Relaxed crystal structures

AgMnCl3 (R-3), relaxed in r2SCAN+U+rVV10:
{"group": "R-3", "cell": {"a": 6.663, "c": 17.17}, "sites": [["Ag", "6c", 0, 0, 0.2164], ["Mn", "3a", 0, 0, 0], ["Mn", "3b", 0, 0, 0.5], ["Cl", "18f", 0.2896, -0.0427, 0.0836]]}

AgMnCl3 (C2/m), relaxed in r2SCAN+U+rVV10:
{"group": "C2/m", "cell": {"a": 6.357, "b": 11.766, "c": 6.321, "beta": 108.7}, "sites": [["Ag", "4g", 0, 0.1752, 0], ["Mn", "2b", 0, 0.5, 0], ["Mn", "2c", 0, 0, 0.5], ["Cl", "4i", 0.247, 0, 0.2504], ["Cl", "8j", 0.2397, 0.3515, 0.2572]]}

Ag2Mn3Cl8 (C2/m), relaxed in r2SCAN+U+rVV10:
{"group": "C2/m", "cell": {"a": 12.756, "b": 3.704, "c": 13.354, "beta": 111}, "sites": [["Ag", "4i", 0.2049, 0, 0.8492], ["Mn", "2a", 0, 0, 0], ["Mn", "4i", 0.2668, 0, 0.3872], ["Cl", "4i", 0.3916, 0, 0.0575], ["Cl", "4i", 0.148, 0, 0.18], ["Cl", "4i", 0.3604, 0, 0.5897], ["Cl", "4i", 0.1136, 0, 0.6411]]}

Na2Mn5Cl12 (P2/m), relaxed in r2SCAN+U+rVV10:
{"group": "P2/m", "cell": {"a": 6.473, "b": 11.172, "c": 6.602, "beta": 110.79}, "sites": [["Na", "1a", 0, 0, 0], ["Na", "1g", 0.5, 0, 0.5], ["Mn", "2j", 0.5, 0.1706, 0], ["Mn", "2i", 0, 0.3364, 0], ["Mn", "1e", 0.5, 0.5, 0], ["Cl", "2m", 0.73, 0, 0.2323], ["Cl", "4o", 0.2601, 0.1781, 0.2309], ["Cl", "4o", 0.7513, 0.3353, 0.2262], ["Cl", "2n", 0.25, 0.5, 0.2258]]}

Na2Mn5Cl12 (Pm), relaxed in r2SCAN+U+rVV10:
{"group": "Pm", "cell": {"a": 6.437, "b": 11.117, "c": 6.805, "beta": 105.68}, "sites": [["Na", "1a", 0.008, 0, 0.023], ["Na", "1a", 0.841, 0, 0.4999], ["Mn", "2c", 0.4944, 0.1682, -0.0107], ["Mn", "2c", -0.0079, 0.3343, -0.0118], ["Mn", "1b", 0.4912, 0.5, -0.0135], ["Cl", "1a", 0.4273, 0, 0.2199], ["Cl", "1a", 0.589, 0, 0.7761], ["Cl", "2c", 0.8784, 0.1807, 0.2186], ["Cl", "2c", 0.1038, 0.1712, 0.7768], ["Cl", "2c", 0.3829, 0.3347, 0.2], ["Cl", "2c", 0.6005, 0.3331, 0.7747], ["Cl", "1b", 0.883, 0.5, 0.1983], ["Cl", "1b", 0.0992, 0.5, 0.7748]]}
